Relaxed structures from a DFT study of Cr at the coincidence interface of Cu(111) with O-terminated α-Al2O3(0001)

They can include metastable forms and reference structures, such as a clean host or a free molecule. Learned potentials proposed many of the starting structures, and made any amorphous part.

A slab (Al32CrCu89O60, net moment 5.1 μB), relaxed in r2SCAN with the first 33 atoms held:
182
Lattice="8.8491 2.1896 0 -6.3208 6.5688 0 0 0 36.83" pbc="T T F"
Al 1.896 1.819 15.084
Al 6.302 2.927 15.069
Al -1.266 5.081 15.069
Al 3.181 6.208 15.069
Al -0.605 2.545 15.293
Al 3.775 3.622 15.293
Al -3.803 5.859 15.293
Al 0.632 6.928 15.314
O 2.903 0.744 16.211
O 0.462 1.484 16.211
O 2.323 3.228 16.211
O 4.885 2.6 16.274
O -0.275 4.017 16.274
O 6.787 4.305 16.273
O -2.702 4.812 16.273
O 4.131 5.099 16.273
O 3.607 7.599 16.274
O 7.2 1.836 16.356
O 1.787 5.976 16.356
O -0.77 6.404 16.356
Cu 5.689 5.469 17.374
Cu 0.541 5.309 17.663
Cu 2.08 7.659 17.663
Cu -0.724 7.817 17.663
Cu 7.022 3.241 17.867
Cu 3.093 5.428 17.867
Cu -1.898 5.547 17.867
Cu 0.682 1.07 17.967
Cu 3.152 1.141 17.967
Cu -0.692 3.242 17.968
Cu 1.855 3.245 17.967
Cu 4.423 3.349 17.968
Cu -4.363 5.435 17.968
O -3.733 4.317 6.507
O 4.147 5.721 7.125
O -0.13 6 7.248
O 0.675 1.38 7.35
O -0.786 3.372 7.271
O 3.118 3.191 7.37
O 1.284 5.567 7.414
O -4.468 6.933 7.357
O 0.824 8.277 7.447
O -1.952 2.455 7.481
O 4.545 2.611 7.471
O -2.951 5.081 7.491
Al 6.328 3.037 8.136
Al -1.272 4.922 8.248
Al 2.827 6.117 8.238
Al 2.046 1.94 8.291
Al 0.491 7.043 8.685
Al -0.566 2.433 8.817
Al -3.874 5.891 8.849
Al 3.879 3.591 8.961
O 0.989 2.909 9.516
O -2.223 6.16 9.513
O 2.163 7.232 9.508
O 5.417 4.006 9.584
O 2.778 4.837 9.556
O 4.499 6.568 9.644
O 5.853 1.597 9.669
O 3.261 2.116 9.691
O 7.696 3.217 9.65
O -1.608 3.738 9.664
O 0.093 5.466 9.653
O 1.494 0.49 9.773
Al -3.139 3.328 10.532
Al 1.253 4.403 10.528
Al -1.889 7.625 10.579
Al 2.51 8.734 10.557
Al 6.322 2.91 10.943
Al -1.233 5.104 10.944
Al 3.186 6.213 10.945
Al 1.891 1.798 11.013
O -2.186 2.271 11.833
O 4.815 2.453 11.842
O 2.251 3.376 11.803
O -0.086 4.032 11.836
O -2.764 4.653 11.818
O 4.327 5.121 11.806
O 1.668 5.742 11.808
O 1.155 8.399 11.837
O 0.366 1.36 11.85
O -0.918 6.633 11.856
O -3.247 7.305 11.861
O 3.487 7.731 11.85
Al -0.64 2.555 12.737
Al 3.795 3.646 12.732
Al -3.796 5.828 12.739
Al 0.637 6.923 12.738
Al 8.843 2.192 13.208
Al 1.269 4.367 13.194
Al 5.692 5.463 13.182
Al -1.899 7.655 13.216
O 3.371 2.294 14.022
O 0.75 2.865 14.023
O -1.606 3.583 14.046
O -4.197 4.47 14.042
O 2.825 4.699 14.036
O -4.758 6.869 14.025
O -1.065 1.185 14.052
O 5.17 3.974 14.05
O 0.236 5.565 14.07
O -2.396 6.143 14.057
O 2.011 7.26 14.078
O -0.345 7.956 14.079
Cu 0.633 6.927 19.708
Cu -1.928 2.524 19.895
Cu 5.697 2.53 19.899
Cu 8.22 2.516 19.906
Cu -3.121 4.723 19.895
Cu -0.619 4.753 19.9
Cu 1.867 4.753 19.904
Cu 4.42 4.781 19.892
Cu -1.867 6.946 19.905
Cu 3.141 6.931 19.9
Cu 0.619 2.538 19.978
Cu 3.16 2.565 19.976
Cu -4.407 6.921 19.978
Cu 6.945 1.793 21.942
Cu -0.613 6.195 21.946
Cu 1.882 6.209 21.943
Cu -0.648 1.798 21.988
Cu 1.897 1.814 22.02
Cu 4.428 1.811 21.99
Cu -1.887 3.993 21.961
Cu 0.629 4.008 21.991
Cu 3.153 4.026 21.98
Cu 5.673 4.001 21.953
Cu -5.691 6.191 21.989
Cu -3.135 6.189 21.989
Cu 4.43 6.207 21.954
Cu -0.638 3.268 24.046
Cu 1.888 3.282 24.045
Cu 4.411 3.274 24.029
Cu 6.936 3.254 24.021
Cu -4.417 5.463 24.032
Cu -1.882 5.456 24.039
Cu 0.628 5.469 24.041
Cu 3.157 5.476 24.019
Cu 5.686 5.455 24.018
Cu -0.637 7.637 24.041
Cu 1.886 7.648 24.037
Cu 0.623 1.079 24.05
Cu 3.163 1.078 24.059
Cu -1.906 2.501 26.083
Cu 0.626 2.538 26.101
Cu 5.647 2.527 26.08
Cu 8.203 2.536 26.096
Cu 3.127 2.553 26.096
Cu -3.142 4.7 26.077
Cu -0.62 4.735 26.135
Cu 4.416 4.727 26.084
Cu 1.902 4.76 26.084
Cu -4.431 6.911 26.102
Cu -1.899 6.893 26.139
Cu 0.609 6.923 26.136
Cu 3.181 6.932 26.088
Cu 4.298 1.799 28.13
Cu 6.875 1.907 28.129
Cu -1.845 3.889 28.122
Cu 0.748 3.997 28.131
Cu -3.227 6.068 28.129
Cu 1.945 6.283 28.128
Cu 1.891 1.74 28.173
Cu -0.592 1.835 28.169
Cu 3.152 4.05 28.167
Cu 5.628 3.963 28.163
Cu -5.755 6.207 28.169
Cu 4.466 6.152 28.163
Cr -0.642 6.179 28.562
Cu 0.62 1.07 30.207
Cu 5.291 2.115 30.242
Cu 2.497 2.906 30.209
Cu -0.253 3.645 30.236
Cu 6.944 3.967 30.207
Cu -2.618 4.588 30.237
Cu 4.415 4.721 30.205
Cu 1.719 5.264 30.241
Cu -3.033 7.108 30.238
Cu 3.8 7.286 30.206
Cu 1.358 7.787 30.237
Cu -0.644 6.178 30.947

A slab (Al32Cu90O60), relaxed in r2SCAN with the first 33 atoms held:
182
Lattice="8.8491 2.1896 0 -6.3208 6.5688 0 0 0 36.83" pbc="T T F"
Al 1.896 1.819 15.084
Al 6.302 2.927 15.069
Al -1.266 5.081 15.069
Al 3.181 6.208 15.069
Al -0.605 2.545 15.293
Al 3.775 3.622 15.293
Al -3.803 5.859 15.293
Al 0.632 6.928 15.314
O 2.903 0.744 16.211
O 0.462 1.484 16.211
O 2.323 3.228 16.211
O 4.885 2.6 16.274
O -0.275 4.017 16.274
O 6.787 4.305 16.273
O -2.702 4.812 16.273
O 4.131 5.099 16.273
O 3.607 7.599 16.274
O 7.2 1.836 16.356
O 1.787 5.976 16.356
O -0.77 6.404 16.356
Cu 5.689 5.469 17.374
Cu 0.541 5.309 17.663
Cu 2.08 7.659 17.663
Cu -0.724 7.817 17.663
Cu 7.022 3.241 17.867
Cu 3.093 5.428 17.867
Cu -1.898 5.547 17.867
Cu 0.682 1.07 17.967
Cu 3.152 1.141 17.967
Cu -0.692 3.242 17.968
Cu 1.855 3.245 17.967
Cu 4.423 3.349 17.968
Cu -4.363 5.435 17.968
O -3.718 4.334 6.498
O 4.138 5.763 7.091
O -0.111 5.979 7.245
O 0.678 1.385 7.349
O -0.789 3.369 7.272
O 3.117 3.211 7.376
O 1.3 5.551 7.427
O -4.463 6.942 7.357
O 0.825 8.274 7.449
O -1.96 2.46 7.488
O 4.543 2.614 7.468
O -2.943 5.09 7.49
Al 6.335 3.03 8.122
Al 2.84 6.123 8.248
Al 2.048 1.954 8.284
Al -1.262 4.922 8.252
Al 0.494 7.05 8.675
Al -0.567 2.43 8.819
Al -3.872 5.898 8.85
Al 3.883 3.585 8.969
O 0.989 2.91 9.517
O -2.222 6.159 9.515
O 2.163 7.228 9.519
O 5.421 4.006 9.583
O 2.784 4.835 9.562
O 4.498 6.565 9.631
O 5.855 1.594 9.674
O 3.26 2.112 9.69
O 7.698 3.22 9.66
O -1.606 3.739 9.665
O 0.093 5.467 9.655
O 1.492 0.487 9.776
Al -3.138 3.328 10.53
Al 1.254 4.404 10.527
Al -1.887 7.624 10.58
Al 2.509 8.733 10.559
Al 6.323 2.909 10.941
Al -1.232 5.105 10.945
Al 3.184 6.213 10.945
Al 1.89 1.796 11.012
O -2.187 2.271 11.835
O 4.815 2.453 11.843
O 2.251 3.375 11.804
O -0.086 4.031 11.837
O -2.766 4.653 11.816
O 4.327 5.122 11.806
O 1.668 5.741 11.813
O 1.156 8.4 11.842
O 0.368 1.359 11.855
O -0.919 6.632 11.86
O -3.247 7.306 11.862
O 3.488 7.73 11.853
Al -0.641 2.555 12.737
Al 3.795 3.647 12.731
Al -3.796 5.828 12.739
Al 0.637 6.923 12.738
Al 8.843 2.192 13.208
Al 1.269 4.367 13.193
Al 5.692 5.463 13.181
Al -1.899 7.656 13.216
O 3.371 2.294 14.024
O 0.75 2.866 14.025
O -1.606 3.583 14.047
O -4.197 4.47 14.043
O 2.824 4.699 14.038
O -4.758 6.869 14.027
O -1.065 1.185 14.055
O 5.17 3.974 14.052
O 0.236 5.565 14.072
O -2.396 6.144 14.059
O 2.011 7.26 14.08
O -0.345 7.955 14.082
Cu 0.633 6.927 19.705
Cu -1.929 2.522 19.895
Cu 5.697 2.53 19.898
Cu 8.222 2.515 19.904
Cu -3.121 4.721 19.895
Cu -0.619 4.751 19.899
Cu 1.866 4.752 19.905
Cu 4.42 4.779 19.895
Cu -1.867 6.947 19.903
Cu 3.143 6.931 19.9
Cu 0.619 2.537 19.979
Cu 3.158 2.567 19.977
Cu -4.406 6.923 19.978
Cu 6.947 1.793 21.935
Cu -0.613 6.194 21.937
Cu 1.884 6.209 21.94
Cu -0.646 1.792 21.99
Cu 1.897 1.816 22.024
Cu 4.426 1.813 21.985
Cu -1.887 3.986 21.959
Cu 0.629 4.004 21.993
Cu 3.149 4.027 21.987
Cu 5.673 3.998 21.957
Cu -5.687 6.192 21.989
Cu -3.136 6.188 21.984
Cu 4.431 6.205 21.96
Cu -0.639 3.254 24.047
Cu 4.406 3.275 24.034
Cu 6.937 3.257 24.026
Cu -1.884 5.445 24.021
Cu -4.415 5.464 24.039
Cu 0.631 5.464 24.029
Cu 3.15 5.479 24.029
Cu 5.682 5.452 24.027
Cu -0.635 7.642 24.019
Cu 1.893 7.657 24.024
Cu 0.633 1.079 24.062
Cu 3.164 1.078 24.053
Cu 1.887 3.28 24.064
Cu -1.924 2.513 26.105
Cu 0.625 2.534 26.134
Cu 3.137 2.535 26.112
Cu 5.649 2.533 26.077
Cu 8.211 2.55 26.099
Cu -3.153 4.704 26.09
Cu -0.624 4.701 26.094
Cu 1.89 4.75 26.113
Cu 4.396 4.733 26.092
Cu -4.409 6.909 26.122
Cu -1.888 6.883 26.081
Cu 0.641 6.932 26.074
Cu 3.171 6.939 26.093
Cu 4.358 1.693 28.123
Cu 6.878 1.877 28.104
Cu -0.537 6.157 28.104
Cu -0.685 1.848 28.185
Cu 1.863 1.756 28.195
Cu -1.868 3.963 28.159
Cu 0.695 4.006 28.188
Cu 3.129 3.971 28.168
Cu 5.572 3.973 28.165
Cu -3.117 6.091 28.169
Cu -5.717 6.239 28.166
Cu 4.422 6.19 28.174
Cu 1.944 6.283 28.156
Cu 0.317 1.074 30.232
Cu 2.099 3.056 30.228
Cu -0.508 3.653 30.232
Cu 6.704 3.975 30.25
Cu -3.002 4.525 30.217
Cu 4.136 4.79 30.215
Cu -3.535 7.177 30.24
Cu 3.34 7.203 30.218
Cu 4.788 2.356 30.316
Cu 1.288 5.433 30.251
Cu -1.183 6.334 30.336
Cu 0.926 7.942 30.349

A slab (Al32CrCu89O60, net moment 4.4 μB), relaxed in r2SCAN with the first 33 atoms held:
182
Lattice="8.8491 2.1896 0 -6.3208 6.5688 0 0 0 36.83" pbc="T T F"
Al 1.896 1.819 15.084
Al 6.302 2.927 15.069
Al -1.266 5.081 15.069
Al 3.181 6.208 15.069
Al -0.605 2.545 15.293
Al 3.775 3.622 15.293
Al -3.803 5.859 15.293
Al 0.632 6.928 15.314
O 2.903 0.744 16.211
O 0.462 1.484 16.211
O 2.323 3.228 16.211
O 4.885 2.6 16.274
O -0.275 4.017 16.274
O 6.787 4.305 16.273
O -2.702 4.812 16.273
O 4.131 5.099 16.273
O 3.607 7.599 16.274
O 7.2 1.836 16.356
O 1.787 5.976 16.356
O -0.77 6.404 16.356
Cu 5.689 5.469 17.374
Cu 0.541 5.309 17.663
Cu 2.08 7.659 17.663
Cu -0.724 7.817 17.663
Cu 7.022 3.241 17.867
Cu 3.093 5.428 17.867
Cu -1.898 5.547 17.867
Cu 0.682 1.07 17.967
Cu 3.152 1.141 17.967
Cu -0.692 3.242 17.968
Cu 1.855 3.245 17.967
Cu 4.423 3.349 17.968
Cu -4.363 5.435 17.968
O -3.735 4.315 6.509
O 4.147 5.717 7.129
O -0.131 6.001 7.248
O -0.786 3.372 7.271
O 0.675 1.38 7.35
O 3.118 3.188 7.37
O 1.283 5.568 7.412
O -4.47 6.932 7.357
O 0.824 8.277 7.447
O -1.952 2.455 7.48
O 4.545 2.61 7.471
O -2.952 5.08 7.491
Al 6.328 3.037 8.137
Al -1.273 4.922 8.248
Al 2.825 6.116 8.236
Al 2.046 1.939 8.292
Al 0.49 7.043 8.685
Al -0.566 2.432 8.816
Al -3.875 5.89 8.849
Al 3.879 3.592 8.959
O 0.989 2.909 9.517
O -2.223 6.16 9.513
O 2.163 7.232 9.508
O 5.417 4.006 9.584
O 2.778 4.837 9.555
O 4.5 6.568 9.646
O 5.853 1.597 9.669
O 3.261 2.117 9.692
O 7.696 3.217 9.65
O -1.608 3.738 9.664
O 0.093 5.465 9.653
O 1.495 0.49 9.773
Al -3.138 3.328 10.532
Al 1.253 4.403 10.528
Al -1.889 7.625 10.579
Al 2.51 8.734 10.557
Al 6.321 2.91 10.944
Al -1.233 5.104 10.944
Al 3.187 6.213 10.945
Al 1.891 1.798 11.014
O -2.186 2.271 11.833
O 4.815 2.453 11.842
O 2.251 3.376 11.803
O -0.086 4.032 11.836
O -2.764 4.653 11.818
O 4.327 5.121 11.806
O 1.669 5.742 11.808
O 1.155 8.399 11.837
O 0.366 1.36 11.85
O -0.918 6.633 11.856
O -3.247 7.305 11.861
O 3.487 7.732 11.851
Al -0.64 2.555 12.737
Al 3.795 3.646 12.732
Al -3.796 5.828 12.739
Al 0.637 6.923 12.738
Al 8.843 2.192 13.208
Al 1.269 4.367 13.194
Al 5.692 5.463 13.183
Al -1.899 7.655 13.216
O 3.371 2.294 14.022
O 0.75 2.865 14.023
O -1.605 3.583 14.046
O -4.197 4.47 14.042
O 2.825 4.699 14.036
O -4.758 6.869 14.025
O -1.065 1.185 14.052
O 5.17 3.974 14.05
O 0.236 5.565 14.07
O -2.396 6.143 14.057
O 2.011 7.26 14.078
O -0.345 7.956 14.079
Cu 0.635 6.93 19.707
Cu -1.927 2.525 19.896
Cu 5.699 2.533 19.9
Cu 8.222 2.518 19.906
Cu -3.12 4.724 19.895
Cu -0.617 4.754 19.899
Cu 1.869 4.755 19.907
Cu 4.422 4.781 19.896
Cu -1.865 6.949 19.901
Cu 3.145 6.933 19.901
Cu 0.62 2.54 19.978
Cu 3.159 2.569 19.977
Cu -4.406 6.924 19.977
Cu 6.95 1.802 21.942
Cu -0.608 6.201 21.935
Cu 1.888 6.215 21.944
Cu -0.644 1.801 21.991
Cu 1.897 1.819 22.021
Cu 4.43 1.817 21.983
Cu -1.883 3.994 21.96
Cu 0.634 4.008 21.991
Cu 3.156 4.03 21.988
Cu 5.68 4.007 21.961
Cu -5.689 6.199 21.991
Cu -3.134 6.193 21.98
Cu 4.435 6.211 21.961
Cu 3.169 1.089 24.043
Cu -0.633 3.267 24.049
Cu 4.429 3.281 24.032
Cu 6.951 3.271 24.038
Cu -4.423 5.477 24.031
Cu -1.887 5.463 24.018
Cu 0.636 5.464 24.024
Cu 3.16 5.481 24.027
Cu 5.693 5.468 24.033
Cu -0.627 7.646 24.021
Cu 1.891 7.661 24.039
Cu 0.625 1.093 24.064
Cu 1.898 3.279 24.06
Cu -1.896 2.524 26.129
Cu 5.709 2.517 26.079
Cu 0.615 2.554 26.148
Cu 3.19 2.56 26.099
Cu 8.23 2.556 26.14
Cu -0.66 4.728 26.08
Cu 1.896 4.74 26.097
Cu 4.424 4.735 26.088
Cu -3.183 4.751 26.082
Cu -1.893 6.92 26.09
Cu 0.632 6.894 26.087
Cu 3.163 6.932 26.093
Cu -4.413 6.956 26.092
Cu 1.953 1.916 28.138
Cu 5.629 3.893 28.12
Cu -2.014 3.999 28.12
Cu 0.565 4.111 28.132
Cu -5.567 6.197 28.134
Cu 0.689 8.281 28.128
Cu 4.475 1.783 28.169
Cu 3.106 4.03 28.169
Cu 4.428 6.132 28.165
Cu -3.162 6.248 28.167
Cu -0.685 6.163 28.167
Cu 1.946 6.228 28.168
Cr -0.636 1.814 28.565
Cu 1.721 0.9 30.25
Cu 6.224 2.418 30.236
Cu 3.787 2.907 30.21
Cu 1.351 3.421 30.245
Cu -1.034 4.323 30.238
Cu 5.818 4.934 30.229
Cu -3.823 5.109 30.206
Cu 3.155 5.461 30.204
Cu 0.632 6.163 30.206
Cu -1.903 6.921 30.209
Cu 2.272 8.044 30.236
Cu -0.648 1.817 30.95

A slab (Al32Cu90O60), relaxed in r2SCAN with the first 33 atoms held:
182
Lattice="8.8491 2.1896 0 -6.3208 6.5688 0 0 0 36.83" pbc="T T F"
Al 1.896 1.819 15.084
Al 6.302 2.927 15.069
Al -1.266 5.081 15.069
Al 3.181 6.208 15.069
Al -0.605 2.545 15.293
Al 3.775 3.622 15.293
Al -3.803 5.859 15.293
Al 0.632 6.928 15.314
O 2.903 0.744 16.211
O 0.462 1.484 16.211
O 2.323 3.228 16.211
O 4.885 2.6 16.274
O -0.275 4.017 16.274
O 6.787 4.305 16.273
O -2.702 4.812 16.273
O 4.131 5.099 16.273
O 3.607 7.599 16.274
O 7.2 1.836 16.356
O 1.787 5.976 16.356
O -0.77 6.404 16.356
Cu 5.689 5.469 17.374
Cu 0.541 5.309 17.663
Cu 2.08 7.659 17.663
Cu -0.724 7.817 17.663
Cu 7.022 3.241 17.867
Cu 3.093 5.428 17.867
Cu -1.898 5.547 17.867
Cu 0.682 1.07 17.967
Cu 3.152 1.141 17.967
Cu -0.692 3.242 17.968
Cu 1.855 3.245 17.967
Cu 4.423 3.349 17.968
Cu -4.363 5.435 17.968
O -3.718 4.334 6.498
O 4.138 5.763 7.091
O -0.11 5.978 7.245
O 0.677 1.385 7.349
O -0.789 3.368 7.272
O 3.118 3.211 7.376
O 1.3 5.551 7.428
O -4.462 6.942 7.357
O 0.825 8.274 7.449
O -1.96 2.46 7.488
O 4.543 2.614 7.468
O -2.943 5.09 7.49
Al 6.335 3.029 8.122
Al 2.842 6.123 8.248
Al 2.048 1.954 8.283
Al -1.262 4.922 8.252
Al 0.495 7.05 8.675
Al -0.567 2.429 8.819
Al -3.872 5.899 8.849
Al 3.883 3.585 8.969
O 0.989 2.91 9.516
O -2.222 6.159 9.515
O 2.163 7.228 9.52
O 5.421 4.006 9.583
O 2.784 4.835 9.562
O 4.498 6.565 9.63
O 5.855 1.594 9.674
O 3.26 2.112 9.69
O 7.698 3.22 9.66
O -1.606 3.739 9.665
O 0.093 5.467 9.655
O 1.492 0.487 9.776
Al -3.138 3.328 10.529
Al 1.254 4.404 10.527
Al -1.887 7.624 10.58
Al 2.509 8.733 10.559
Al 6.323 2.909 10.941
Al -1.232 5.105 10.945
Al 3.184 6.214 10.945
Al 1.89 1.796 11.012
O -2.187 2.272 11.835
O 4.815 2.453 11.842
O 2.251 3.375 11.804
O -0.086 4.031 11.837
O -2.766 4.653 11.816
O 4.327 5.122 11.805
O 1.668 5.74 11.813
O 1.156 8.4 11.842
O 0.368 1.359 11.855
O -0.919 6.632 11.86
O -3.246 7.306 11.862
O 3.488 7.73 11.853
Al -0.641 2.555 12.737
Al 3.795 3.647 12.731
Al -3.795 5.828 12.739
Al 0.637 6.923 12.738
Al 8.843 2.192 13.208
Al 1.269 4.367 13.193
Al 5.692 5.463 13.181
Al -1.899 7.656 13.216
O 3.371 2.294 14.024
O 0.75 2.866 14.025
O -1.606 3.583 14.047
O -4.197 4.47 14.043
O 2.824 4.699 14.038
O -4.758 6.869 14.027
O -1.065 1.185 14.055
O 5.17 3.974 14.051
O 0.236 5.565 14.072
O -2.396 6.144 14.059
O 2.011 7.26 14.08
O -0.345 7.955 14.082
Cu 0.632 6.923 19.706
Cu -1.93 2.52 19.892
Cu 5.695 2.527 19.897
Cu 8.22 2.511 19.902
Cu -3.123 4.718 19.894
Cu -0.62 4.748 19.9
Cu 1.866 4.749 19.907
Cu 4.418 4.776 19.895
Cu -1.868 6.943 19.905
Cu 3.141 6.927 19.9
Cu 0.619 2.535 19.978
Cu 3.158 2.564 19.978
Cu -4.407 6.919 19.978
Cu 6.944 1.785 21.933
Cu -0.614 6.184 21.942
Cu 1.881 6.2 21.945
Cu -0.648 1.788 21.982
Cu 1.898 1.809 22.022
Cu 4.426 1.805 21.987
Cu -1.889 3.981 21.958
Cu 0.631 3.996 21.995
Cu 3.151 4.02 21.992
Cu 5.671 3.994 21.954
Cu -5.692 6.185 21.987
Cu -3.139 6.18 21.986
Cu 4.426 6.2 21.96
Cu 0.63 1.074 24.049
Cu -0.639 3.249 24.041
Cu 4.415 3.264 24.038
Cu 6.936 3.251 24.015
Cu -1.892 5.435 24.027
Cu 0.628 5.444 24.04
Cu 5.673 5.45 24.021
Cu -4.429 5.457 24.038
Cu 3.144 5.469 24.037
Cu -0.633 7.625 24.022
Cu 1.883 7.644 24.028
Cu 3.167 1.068 24.053
Cu 1.898 3.266 24.066
Cu -1.939 2.519 26.076
Cu 0.627 2.534 26.117
Cu 3.169 2.513 26.122
Cu 5.682 2.497 26.071
Cu 8.218 2.546 26.08
Cu -3.184 4.712 26.092
Cu -0.651 4.689 26.112
Cu 1.888 4.715 26.128
Cu 4.388 4.718 26.093
Cu -4.414 6.916 26.107
Cu -1.888 6.87 26.093
Cu 0.637 6.886 26.092
Cu 3.15 6.931 26.106
Cu 7.021 1.787 28.096
Cu -0.728 1.874 28.126
Cu 5.591 3.891 28.106
Cu 4.461 1.678 28.154
Cu 1.865 1.818 28.179
Cu 3.127 3.912 28.19
Cu -2 3.962 28.169
Cu 0.605 4.012 28.192
Cu -0.577 6.134 28.159
Cu -3.155 6.152 28.179
Cu 1.961 6.187 28.182
Cu 4.385 6.159 28.163
Cu -5.665 6.272 28.166
Cu 2.165 0.561 30.224
Cu 4.152 2.717 30.244
Cu 1.661 3.198 30.231
Cu -0.813 3.859 30.238
Cu -3.373 4.681 30.217
Cu 3.47 5.141 30.228
Cu 0.824 5.743 30.236
Cu -1.68 6.627 30.222
Cu -0.235 1.239 30.316
Cu 6.183 4.392 30.304
Cu 2.697 7.497 30.262
Cu 6.516 1.789 30.372

A slab (Al32CrCu89O60, net moment 5.6 μB), relaxed in r2SCAN with the first 33 atoms held:
182
Lattice="8.8491 2.1896 0 -6.3208 6.5688 0 0 0 36.83" pbc="T T F"
Al 1.896 1.819 15.084
Al 6.302 2.927 15.069
Al -1.266 5.081 15.069
Al 3.181 6.208 15.069
Al -0.605 2.545 15.293
Al 3.775 3.622 15.293
Al -3.803 5.859 15.293
Al 0.632 6.928 15.314
O 2.903 0.744 16.211
O 0.462 1.484 16.211
O 2.323 3.228 16.211
O 4.885 2.6 16.274
O -0.275 4.017 16.274
O 6.787 4.305 16.273
O -2.702 4.812 16.273
O 4.131 5.099 16.273
O 3.607 7.599 16.274
O 7.2 1.836 16.356
O 1.787 5.976 16.356
O -0.77 6.404 16.356
Cu 5.689 5.469 17.374
Cu 0.541 5.309 17.663
Cu 2.08 7.659 17.663
Cu -0.724 7.817 17.663
Cu 7.022 3.241 17.867
Cu 3.093 5.428 17.867
Cu -1.898 5.547 17.867
Cu 0.682 1.07 17.967
Cu 3.152 1.141 17.967
Cu -0.692 3.242 17.968
Cu 1.855 3.245 17.967
Cu 4.423 3.349 17.968
Cu -4.363 5.435 17.968
O -3.735 4.315 6.509
O 4.147 5.718 7.129
O -0.131 6.001 7.248
O -0.786 3.372 7.271
O 0.675 1.38 7.35
O 3.118 3.188 7.37
O 1.283 5.568 7.412
O -4.47 6.932 7.357
O 0.824 8.277 7.447
O -1.952 2.455 7.481
O 4.545 2.61 7.471
O -2.952 5.08 7.491
Al 6.328 3.037 8.137
Al -1.273 4.922 8.248
Al 2.825 6.116 8.237
Al 2.046 1.939 8.292
Al 0.49 7.043 8.685
Al -0.566 2.432 8.816
Al -3.875 5.891 8.849
Al 3.879 3.592 8.96
O 0.989 2.909 9.517
O -2.223 6.16 9.513
O 2.163 7.232 9.508
O 5.417 4.006 9.584
O 2.778 4.837 9.556
O 4.5 6.568 9.645
O 5.853 1.597 9.669
O 3.261 2.117 9.692
O 7.696 3.217 9.65
O -1.608 3.738 9.664
O 0.093 5.465 9.653
O 1.495 0.49 9.773
Al -3.139 3.328 10.532
Al 1.253 4.403 10.528
Al -1.889 7.625 10.579
Al 2.51 8.734 10.557
Al 6.322 2.91 10.944
Al -1.233 5.104 10.944
Al 3.187 6.213 10.945
Al 1.891 1.798 11.014
O -2.186 2.271 11.833
O 4.815 2.453 11.842
O 2.251 3.376 11.803
O -0.086 4.032 11.836
O -2.764 4.653 11.818
O 4.327 5.121 11.806
O 1.669 5.742 11.808
O 1.155 8.399 11.837
O 0.366 1.36 11.85
O -0.918 6.633 11.856
O -3.247 7.305 11.861
O 3.487 7.731 11.851
Al -0.64 2.555 12.737
Al 3.795 3.646 12.732
Al -3.796 5.828 12.739
Al 0.637 6.923 12.738
Al 8.843 2.192 13.208
Al 1.269 4.367 13.194
Al 5.692 5.463 13.182
Al -1.899 7.655 13.216
O 3.371 2.294 14.022
O 0.75 2.865 14.023
O -1.606 3.583 14.046
O -4.197 4.47 14.042
O 2.825 4.699 14.036
O -4.758 6.869 14.025
O -1.065 1.185 14.052
O 5.17 3.974 14.05
O 0.236 5.565 14.07
O -2.396 6.143 14.057
O 2.011 7.26 14.078
O -0.345 7.956 14.079
Cu 0.636 6.928 19.708
Cu -1.93 2.522 19.896
Cu 5.699 2.53 19.901
Cu 8.221 2.517 19.906
Cu -3.121 4.719 19.891
Cu -0.618 4.752 19.899
Cu 1.869 4.752 19.908
Cu 4.42 4.776 19.897
Cu -1.864 6.947 19.901
Cu 3.144 6.93 19.9
Cu 0.618 2.539 19.979
Cu 3.16 2.566 19.977
Cu -4.407 6.923 19.974
Cu 6.954 1.799 21.947
Cu -0.605 6.199 21.937
Cu 1.891 6.21 21.947
Cu -0.651 1.801 21.992
Cu 1.894 1.817 22.015
Cu 4.431 1.811 21.987
Cu -1.888 3.991 21.957
Cu 0.63 4.009 21.994
Cu 3.155 4.021 21.992
Cu 5.675 3.995 21.965
Cu -5.689 6.195 21.986
Cu -3.135 6.188 21.973
Cu 4.432 6.202 21.956
Cu 0.613 1.092 24.047
Cu 3.158 1.08 24.032
Cu 5.685 5.444 24.022
Cu -4.42 5.458 24.018
Cu -1.879 5.461 24.007
Cu 0.643 5.474 24.035
Cu 3.163 5.463 24.032
Cu -0.614 7.651 24.027
Cu 1.904 7.656 24.044
Cu -0.644 3.277 24.052
Cu 1.886 3.277 24.056
Cu 4.417 3.26 24.051
Cu 6.942 3.264 24.054
Cu -3.139 4.7 26.036
Cu -1.881 6.944 26.046
Cu -1.9 2.539 26.131
Cu 3.121 2.529 26.11
Cu 5.68 2.534 26.134
Cu 8.216 2.533 26.136
Cu 0.602 2.554 26.126
Cu 1.896 4.73 26.109
Cu 4.421 4.698 26.112
Cu -0.618 4.763 26.1
Cu -4.46 6.913 26.051
Cu 0.658 6.932 26.117
Cu 3.184 6.89 26.099
Cu -3.162 6.179 27.962
Cu 4.552 6.139 28.147
Cu 1.786 1.709 28.159
Cu -0.648 1.767 28.206
Cu 4.294 1.848 28.175
Cu 6.92 1.826 28.203
Cu 0.634 4.027 28.189
Cu 3.122 3.982 28.188
Cu 5.714 4.002 28.2
Cu -1.798 4.074 28.167
Cu -5.671 6.049 28.174
Cu 1.919 6.157 28.186
Cu -0.661 6.315 28.154
Cu 1.884 4.72 30.246
Cu 0.573 0.523 30.273
Cu 5.224 1.377 30.276
Cu 2.619 2.287 30.274
Cu -0.027 2.911 30.262
Cu 6.94 3.258 30.254
Cu -2.673 3.496 30.267
Cu 4.412 3.966 30.259
Cu -0.595 5.299 30.269
Cu 3.625 6.569 30.261
Cu 1.273 7.279 30.259
Cr -3.178 6.179 30.404
